Relaxed crystal structures

AgAsF6 (Fm-3m), relaxed in r2SCAN+rVV10:
{"group": "Fm-3m", "cell": {"a": 8.292}, "sites": [["Ag", "4a", 0, 0, 0], ["As", "4b", 0.5, 0.5, 0.5], ["F", "24e", 0.2895, 0, 0]]}

AgPF6 (Fm-3m), relaxed in r2SCAN+rVV10:
{"group": "Fm-3m", "cell": {"a": 8.085}, "sites": [["Ag", "4a", 0, 0, 0], ["P", "4b", 0.5, 0.5, 0.5], ["F", "24e", 0.3003, 0, 0]]}

AgTaF6 (Fm-3m), relaxed in r2SCAN+rVV10:
{"group": "Fm-3m", "cell": {"a": 8.659}, "sites": [["Ag", "4a", 0, 0, 0], ["Ta", "4b", 0.5, 0.5, 0.5], ["F", "24e", 0.2798, 0, 0]]}

AgAsF6 (R-3), relaxed in r2SCAN+rVV10:
{"group": "R-3", "cell": {"a": 5.079, "c": 14.249}, "sites": [["Ag", "3a", 0, 0, 0], ["As", "3b", 0, 0, 0.5], ["F", "18f", 0.0297, 0.4171, 0.096]]}
